Relaxed crystal structures

PbPt3O6 (Cmmm), relaxed in r2SCAN:
{"group": "Cmmm", "cell": {"a": 7.373, "b": 10.484, "c": 3.236}, "sites": [["Pt", "2a", 0, 0, 0], ["Pt", "4f", 0.25, 0.25, 0.5], ["Pb", "2b", 0.5, 0, 0], ["O", "8p", 0.1978, 0.1328, 0], ["O", "4j", 0, 0.3243, 0.5]]}

Au3InO6 (R-3m), relaxed in r2SCAN:
{"group": "R-3m", "cell": {"a": 6.497, "c": 13.035}, "sites": [["In", "3a", 0, 0, 0], ["Au", "9e", 0.5, 0, 0], ["O", "18h", 0.1806, 0.8194, 0.0661]]}

Au3InO6 (C2/m), relaxed in r2SCAN:
{"group": "C2/m", "cell": {"a": 9.649, "b": 6.645, "c": 4.269, "beta": 91.24}, "sites": [["Au", "2a", 0, 0, 0], ["Au", "4f", 0.25, 0.25, 0.5], ["In", "2b", 0, 0.5, 0], ["O", "4i", 0.3513, 0, 0.3895], ["O", "8j", 0.1112, 0.2332, 0.1536]]}

Ag3InO6 (C2/m), relaxed in r2SCAN:
{"group": "C2/m", "cell": {"a": 10.083, "b": 6.765, "c": 3.826, "beta": 93.25}, "sites": [["Ag", "2a", 0, 0, 0], ["Ag", "4f", 0.25, 0.25, 0.5], ["In", "2b", 0, 0.5, 0], ["O", "4i", 0.3574, 0, 0.4428], ["O", "8j", 0.1208, 0.2234, 0.093]]}

Ag3InO6 (R-3m), relaxed in r2SCAN:
{"group": "R-3m", "cell": {"a": 6.458, "c": 12.779}, "sites": [["In", "3a", 0, 0, 0], ["Ag", "9e", 0.5, 0, 0], ["O", "18h", 0.1801, 0.8199, 0.0684]]}

LaAg3O6 (C2/m), relaxed in r2SCAN:
{"group": "C2/m", "cell": {"a": 10.359, "b": 7.081, "c": 3.98, "beta": 95.7}, "sites": [["Ag", "2a", 0, 0, 0], ["Ag", "4f", 0.25, 0.25, 0.5], ["La", "2b", 0, 0.5, 0], ["O", "4i", 0.3461, 0, 0.4611], ["O", "8j", 0.1263, 0.2071, 0.091]]}

Pd3TeO6 (C2/m), relaxed in r2SCAN:
{"group": "C2/m", "cell": {"a": 9.212, "b": 6.133, "c": 4.489, "beta": 88.98}, "sites": [["Pd", "2a", 0, 0, 0], ["Pd", "4f", 0.25, 0.25, 0.5], ["Te", "2b", 0, 0.5, 0], ["O", "4i", 0.3263, 0, 0.2591], ["O", "8j", 0.0811, 0.2591, 0.2224]]}

Au3ScO6 (C2/m), relaxed in r2SCAN:
{"group": "C2/m", "cell": {"a": 9.557, "b": 6.484, "c": 4.38, "beta": 90.96}, "sites": [["Au", "2a", 0, 0, 0], ["Au", "4f", 0.25, 0.25, 0.5], ["Sc", "2b", 0, 0.5, 0], ["O", "4i", 0.3359, 0, 0.3222], ["O", "8j", 0.0913, 0.2412, 0.2063]]}

LuAu3O6 (C2/m), relaxed in r2SCAN:
{"group": "C2/m", "cell": {"a": 9.855, "b": 6.792, "c": 4.154, "beta": 91.52}, "sites": [["Au", "2a", 0, 0, 0], ["Au", "4f", 0.25, 0.25, 0.5], ["Lu", "2b", 0, 0.5, 0], ["O", "4i", 0.3506, 0, 0.4117], ["O", "8j", 0.1104, 0.2278, 0.1526]]}

AgAu3O6 (P1), relaxed in r2SCAN:
{"group": "P1", "cell": {"a": 6.738, "b": 5.647, "c": 3.863, "alpha": 68.83, "beta": 72.93, "gamma": 84.94}, "sites": [["Ag", "1a", 0.092, 0.264, 0.822], ["Au", "1a", 0.9067, 0.7306, 0.1845], ["Au", "1a", 0.5875, 0.2269, 0.8432], ["Au", "1a", 0.4062, 0.7583, 0.6791], ["O", "1a", 0.3356, 0.0244, 0.9401], ["O", "1a", 0.6645, 0.9546, 0.3075], ["O", "1a", 0.83, 0.4578, 0.7236], ["O", "1a", 0.1579, 0.5331, 0.0391], ["O", "1a", -0.0013, -0.001, 0.6819], ["O", "1a", 0.487, 0.4945, 0.4482]]}

Au3ScO6 (P-1), relaxed in r2SCAN:
{"group": "P-1", "cell": {"a": 4.369, "b": 5.726, "c": 5.831, "alpha": 112.08, "beta": 92.9, "gamma": 90.83}, "sites": [["Au", "1a", 0, 0, 0], ["Au", "1e", 0.5, 0.5, 0], ["Au", "1f", 0.5, 0, 0.5], ["Sc", "1g", 0, 0.5, 0.5], ["O", "2i", 0.1792, 0.1434, 0.3484], ["O", "2i", 0.2392, 0.6884, 0.8461], ["O", "2i", 0.3174, 0.6548, 0.3255]]}

Au3InO6 (R-3), relaxed in r2SCAN:
{"group": "R-3", "cell": {"a": 7.304, "c": 8.411}, "sites": [["In", "3a", 0, 0, 0], ["Au", "9e", 0.5, 0, 0], ["O", "18f", 0.2405, 0.2824, 0.1167]]}

Au3InO6 (C2/m), relaxed in r2SCAN:
{"group": "C2/m", "cell": {"a": 13.189, "b": 6.569, "c": 6.395, "beta": 89.58}, "sites": [["In", "4i", 0.6156, 0, 0.769], ["Au", "4i", 0.1289, 0, 0.7558], ["Au", "8j", 0.3709, 0.2587, 0.7401], ["O", "4i", 0.4509, 0, 0.7799], ["O", "4i", 0.7846, 0, 0.7083], ["O", "8j", 0.1414, 0.2361, 0.9512], ["O", "8j", 0.1099, 0.2409, 0.5663]]}
